Relaxed structures from a DFT study of BH3 adsorbed on amorphous HfO2 with 6.7 OH per nm²

They can include metastable forms and reference structures, such as a clean host or a free molecule. Learned potentials proposed many of the starting structures, and made any amorphous part.

A slab (BH17Hf28O63), relaxed in r2SCAN+rVV10 with the first 49 atoms held:
109
Lattice="11.0452 0 0 -0.3012 10.8186 0 0 0 30" pbc="T T F"
H 3.936 6.808 5
O 4.146 7.473 5.655
H 0.503 1.544 6.021
H 2.618 3.776 6.006
O 1.034 0.885 6.479
O 1.971 3.436 6.627
H 6.892 8.544 6.691
O 1.544 9.102 6.869
O 9.528 8.735 7.066
Hf 3.057 7.979 7.209
H 4.377 10.627 7.22
O 2.018 6.307 7.3
O 4.565 9.685 7.311
O 6.901 8.257 7.61
Hf -0.088 9.996 7.559
O 10.165 4.413 7.75
Hf 2.333 1.742 7.914
O 4.261 1.958 7.916
Hf 1.026 4.792 7.981
H 6.879 6.044 7.958
O 9.872 0.572 8.287
O 6.962 5.309 8.578
O 7.571 2.533 8.751
Hf 8.725 8.243 8.782
O 1.72 0.124 8.932
Hf 5.617 9.168 9.042
O 1.548 3.061 9.13
Hf 8.717 4.309 9.109
O 3.958 7.954 9.117
Hf 5.618 2.347 9.356
O 9.403 6.454 9.389
O 10.53 9.066 9.431
O 5.564 0.263 9.567
Hf 8.797 1.012 9.78
O 7.66 9.826 9.836
O 0.983 5.385 9.872
O 5.046 4.194 9.951
O 6.887 7.56 9.973
O 9.74 2.813 10.215
Hf 6.206 5.764 10.69
O 1.466 8.172 10.661
Hf 0.733 10.249 10.7
Hf -0.152 6.857 10.828
Hf 0.517 3.438 10.92
O 7.726 4.499 10.956
O 4.279 2.079 11.061
O 6.846 1.814 11.203
Hf 3.387 7.977 11.179
O 5.192 9.052 11.168
O 9.969 0.186 11.26
O 0.999 1.498 11.348
O 4.189 6.13 11.343
O 2.794 10.198 11.544
Hf 5.138 0.288 11.636
O 10.286 5.051 11.641
Hf 7.392 8.697 11.747
Hf 4.042 3.961 11.819
O 9.427 8.128 11.791
O 2.076 3.997 12.135
Hf 7.472 3.118 12.543
O 6.805 6.893 12.491
O 6.701 10.47 12.471
O 5.822 4.329 12.581
O 0.459 9.933 12.727
O 0.413 6.881 12.927
Hf 10.791 1.087 12.995
O -0.043 3.171 13.224
O 3.031 8.14 13.238
O 8.862 1.77 13.263
O 4.469 0.07 13.542
Hf 10.286 5.179 13.647
Hf 10.168 8.641 13.74
H 5.765 5.03 13.824
Hf 2.252 10.109 13.77
O 3.881 2.8 13.85
O 8.254 4.668 13.912
O 7.947 8.815 13.851
O 6.518 1.887 13.976
Hf 7.894 0.172 14.13
O 1.56 1.242 14.08
Hf 1.9 3.341 14.096
O 3.256 5.258 14.059
Hf 1.95 6.844 14.363
O 9.623 10.557 14.385
Hf 7.421 6.821 14.469
O 9.481 6.882 14.573
O 0.85 5.059 14.804
O 5.833 5.482 14.75
O 1.008 8.663 14.854
Hf 4.865 1.445 14.969
B 8.44 4.38 15.386
H 9.656 4.315 15.609
O 3.389 0.011 15.706
O 6.505 0.027 15.68
H 7.92 3.351 15.761
Hf 4.243 4.897 15.832
O 6.589 7.836 15.967
H 6.083 9.935 16.009
O 2.632 3.46 16.141
H 8.023 5.347 16.05
O 2.921 6.574 16.202
O 5.283 3.068 16.331
H 2.747 0.17 16.404
H 6.243 3.224 16.354
H 6.055 7.334 16.604
H 1.952 3.763 16.752
H 3.08 7.089 16.996
O 4.98 5.801 17.476
H 5.66 5.37 17.999

A slab (BH17Hf28O63), relaxed in r2SCAN+rVV10 with the first 49 atoms held:
109
Lattice="11.0452 0 0 -0.3012 10.8186 0 0 0 30" pbc="T T F"
H 3.936 6.808 5
O 4.146 7.473 5.655
H 0.503 1.544 6.021
H 2.618 3.776 6.006
O 1.034 0.885 6.479
O 1.971 3.436 6.627
H 6.892 8.544 6.691
O 1.544 9.102 6.869
O 9.528 8.735 7.066
Hf 3.057 7.979 7.209
H 4.377 10.627 7.22
O 2.018 6.307 7.3
O 4.565 9.685 7.311
O 6.901 8.257 7.61
Hf -0.088 9.996 7.559
O 10.165 4.413 7.75
Hf 2.333 1.742 7.914
O 4.261 1.958 7.916
Hf 1.026 4.792 7.981
H 6.879 6.044 7.958
O 9.872 0.572 8.287
O 6.962 5.309 8.578
O 7.571 2.533 8.751
Hf 8.725 8.243 8.782
O 1.72 0.124 8.932
Hf 5.617 9.168 9.042
O 1.548 3.061 9.13
Hf 8.717 4.309 9.109
O 3.958 7.954 9.117
Hf 5.618 2.347 9.356
O 9.403 6.454 9.389
O 10.53 9.066 9.431
O 5.564 0.263 9.567
Hf 8.797 1.012 9.78
O 7.66 9.826 9.836
O 0.983 5.385 9.872
O 5.046 4.194 9.951
O 6.887 7.56 9.973
O 9.74 2.813 10.215
Hf 6.206 5.764 10.69
O 1.466 8.172 10.661
Hf 0.733 10.249 10.7
Hf -0.152 6.857 10.828
Hf 0.517 3.438 10.92
O 7.726 4.499 10.956
O 4.279 2.079 11.061
O 6.846 1.814 11.203
Hf 3.387 7.977 11.179
O 5.192 9.052 11.168
O 9.97 0.186 11.26
O 1 1.499 11.348
O 4.189 6.13 11.343
O 2.794 10.198 11.544
Hf 5.138 0.288 11.636
O 10.285 5.05 11.641
Hf 7.392 8.697 11.746
Hf 4.042 3.961 11.818
O 9.427 8.128 11.791
O 2.076 3.998 12.135
Hf 7.472 3.118 12.542
O 6.806 6.893 12.491
O 6.7 10.47 12.472
O 5.822 4.329 12.58
O 0.459 9.933 12.727
O 0.413 6.881 12.927
Hf 10.791 1.088 12.995
O -0.043 3.171 13.224
O 3.031 8.14 13.238
O 8.862 1.77 13.262
O 4.469 0.071 13.542
Hf 10.285 5.179 13.647
Hf 10.168 8.642 13.739
H 5.764 5.031 13.822
O 7.947 8.816 13.85
Hf 2.252 10.109 13.77
O 3.881 2.8 13.851
O 8.254 4.668 13.913
O 6.518 1.888 13.977
Hf 7.895 0.173 14.13
O 1.561 1.243 14.081
Hf 1.9 3.342 14.096
O 3.257 5.26 14.06
Hf 1.95 6.844 14.362
O 9.623 10.558 14.385
Hf 7.421 6.822 14.469
O 9.481 6.882 14.573
O 5.833 5.483 14.748
O 0.849 5.059 14.803
O 1.008 8.663 14.854
Hf 4.866 1.445 14.969
B 8.44 4.38 15.387
H 9.655 4.315 15.61
O 3.39 0.009 15.707
O 6.506 0.029 15.681
H 7.919 3.352 15.763
Hf 4.244 4.901 15.832
O 6.589 7.84 15.964
H 6.084 9.937 16.01
O 2.629 3.469 16.142
H 8.023 5.348 16.051
O 2.916 6.572 16.206
O 5.279 3.07 16.332
H 2.749 0.167 16.405
H 6.239 3.224 16.359
H 6.054 7.337 16.601
H 1.944 3.785 16.743
H 3.078 7.095 16.995
O 4.994 5.814 17.466
H 5.685 5.393 17.983

A slab (BH17Hf28O63), relaxed in r2SCAN+rVV10 with the first 49 atoms held:
109
Lattice="11.0452 0 0 -0.3012 10.8186 0 0 0 30" pbc="T T F"
H 3.936 6.808 5
O 4.146 7.473 5.655
H 0.503 1.544 6.021
H 2.618 3.776 6.006
O 1.034 0.885 6.479
O 1.971 3.436 6.627
H 6.892 8.544 6.691
O 1.544 9.102 6.869
O 9.528 8.735 7.066
Hf 3.057 7.979 7.209
H 4.377 10.627 7.22
O 2.018 6.307 7.3
O 4.565 9.685 7.311
O 6.901 8.257 7.61
Hf -0.088 9.996 7.559
O 10.165 4.413 7.75
Hf 2.333 1.742 7.914
O 4.261 1.958 7.916
Hf 1.026 4.792 7.981
H 6.879 6.044 7.958
O 9.872 0.572 8.287
O 6.962 5.309 8.578
O 7.571 2.533 8.751
Hf 8.725 8.243 8.782
O 1.72 0.124 8.932
Hf 5.617 9.168 9.042
O 1.548 3.061 9.13
Hf 8.717 4.309 9.109
O 3.958 7.954 9.117
Hf 5.618 2.347 9.356
O 9.403 6.454 9.389
O 10.53 9.066 9.431
O 5.564 0.263 9.567
Hf 8.797 1.012 9.78
O 7.66 9.826 9.836
O 0.983 5.385 9.872
O 5.046 4.194 9.951
O 6.887 7.56 9.973
O 9.74 2.813 10.215
Hf 6.206 5.764 10.69
O 1.466 8.172 10.661
Hf 0.733 10.249 10.7
Hf -0.152 6.857 10.828
Hf 0.517 3.438 10.92
O 7.726 4.499 10.956
O 4.279 2.079 11.061
O 6.846 1.814 11.203
Hf 3.387 7.977 11.179
O 5.192 9.052 11.168
O 9.944 0.157 11.28
O 0.966 1.474 11.326
O 4.181 6.114 11.333
O 2.784 10.171 11.545
Hf 5.16 0.298 11.638
O 10.295 5.045 11.591
Hf 7.39 8.727 11.749
Hf 4.034 3.999 11.773
O 9.41 8.078 11.786
O 2.095 3.877 12.154
O 6.743 6.914 12.478
O 6.66 10.455 12.526
Hf 7.483 3.107 12.619
O 5.785 4.245 12.61
O 0.426 9.907 12.733
O 0.379 6.876 12.927
Hf 10.803 1.088 12.983
O 8.85 1.679 13.238
O -0.067 3.159 13.176
O 3.014 8.101 13.238
O 4.406 0.164 13.518
Hf 10.222 5.135 13.575
Hf 10.185 8.539 13.743
Hf 2.243 10.087 13.748
O 8.281 4.685 13.799
O 8.014 8.814 13.835
H 5.81 4.851 13.925
O 1.621 1.224 13.997
O 3.213 5.203 14.012
O 6.556 1.858 14.108
Hf 7.892 0.141 14.208
Hf 1.872 3.32 14.154
O 3.906 2.868 14.28
Hf 7.413 6.684 14.368
Hf 1.94 6.791 14.379
O 9.7 10.53 14.506
O 9.453 6.818 14.618
O 0.752 5.036 14.802
O 5.894 5.3 14.844
O 0.985 8.604 14.855
Hf 4.903 1.314 15.088
H 10.557 1.677 15.463
O 6.108 10.627 15.65
B 10.041 0.603 15.75
O 3.068 10.689 15.7
Hf 4.194 4.67 15.803
O 6.595 7.682 15.896
H 6.025 9.689 15.912
H 8.84 0.868 16.02
O 2.368 3.57 16.232
O 2.958 6.454 16.169
H 2.439 10.763 16.424
H 6.024 7.183 16.5
O 5.051 2.805 16.599
H 10.555 0.055 16.689
H 1.682 4.099 16.654
H 3.146 6.909 16.993
H 5.529 2.814 17.429
O 4.913 5.541 17.481
H 5.632 5.213 18.023

A slab (BH17Hf28O63), relaxed in r2SCAN+rVV10 with the first 49 atoms held:
109
Lattice="11.0452 0 0 -0.3012 10.8186 0 0 0 30" pbc="T T F"
H 3.936 6.808 5
O 4.146 7.473 5.655
H 0.503 1.544 6.021
H 2.618 3.776 6.006
O 1.034 0.885 6.479
O 1.971 3.436 6.627
H 6.892 8.544 6.691
O 1.544 9.102 6.869
O 9.528 8.735 7.066
Hf 3.057 7.979 7.209
H 4.377 10.627 7.22
O 2.018 6.307 7.3
O 4.565 9.685 7.311
O 6.901 8.257 7.61
Hf -0.088 9.996 7.559
O 10.165 4.413 7.75
Hf 2.333 1.742 7.914
O 4.261 1.958 7.916
Hf 1.026 4.792 7.981
H 6.879 6.044 7.958
O 9.872 0.572 8.287
O 6.962 5.309 8.578
O 7.571 2.533 8.751
Hf 8.725 8.243 8.782
O 1.72 0.124 8.932
Hf 5.617 9.168 9.042
O 1.548 3.061 9.13
Hf 8.717 4.309 9.109
O 3.958 7.954 9.117
Hf 5.618 2.347 9.356
O 9.403 6.454 9.389
O 10.53 9.066 9.431
O 5.564 0.263 9.567
Hf 8.797 1.012 9.78
O 7.66 9.826 9.836
O 0.983 5.385 9.872
O 5.046 4.194 9.951
O 6.887 7.56 9.973
O 9.74 2.813 10.215
Hf 6.206 5.764 10.69
O 1.466 8.172 10.661
Hf 0.733 10.249 10.7
Hf -0.152 6.857 10.828
Hf 0.517 3.438 10.92
O 7.726 4.499 10.956
O 4.279 2.079 11.061
O 6.846 1.814 11.203
Hf 3.387 7.977 11.179
O 5.192 9.052 11.168
O 9.967 0.164 11.248
O 0.99 1.475 11.326
O 4.174 6.114 11.324
O 2.808 10.185 11.543
Hf 5.187 0.311 11.622
O 10.306 5.048 11.598
Hf 7.384 8.694 11.744
Hf 4.026 4.005 11.751
O 9.397 8.092 11.794
O 2.097 3.865 12.161
O 6.722 6.884 12.464
O 6.703 10.462 12.483
Hf 7.481 3.124 12.619
O 5.763 4.236 12.609
O 0.45 9.891 12.725
Hf 10.796 1.059 12.975
O 0.382 6.893 12.975
O 8.863 1.722 13.232
O -0.062 3.142 13.208
O 2.971 8.102 13.241
O 4.453 0.209 13.506
Hf 10.219 5.142 13.581
Hf 2.3 10.134 13.694
O 8.276 4.661 13.802
Hf 10.109 8.597 13.776
O 7.936 8.768 13.839
H 5.786 4.827 13.932
O 1.594 1.225 14.046
O 3.185 5.199 14.031
Hf 7.919 0.137 14.14
O 6.584 1.87 14.118
Hf 1.874 3.319 14.164
O 3.918 2.864 14.351
Hf 1.938 6.748 14.442
Hf 7.387 6.668 14.37
O 9.629 10.539 14.372
O 9.405 6.796 14.553
O 0.744 5.005 14.815
O 5.882 5.267 14.854
O 1.067 8.752 14.857
Hf 4.951 1.316 15.114
O 3.154 10.648 15.67
O 6.251 10.682 15.704
Hf 4.21 4.635 15.84
O 6.606 7.649 15.929
H 6.161 9.749 15.982
O 3.121 6.486 16.147
H 10.285 8.564 16.089
B 0.468 8.386 16.173
O 2.355 3.584 16.259
H 0.636 7.15 16.291
H 2.575 10.586 16.436
H 6.041 7.156 16.54
O 5.062 2.762 16.651
H 1.675 4.126 16.673
H 3.192 6.894 17.014
H 0.93 8.979 17.124
H 5.463 2.762 17.521
O 4.923 5.429 17.552
H 5.607 5.067 18.117
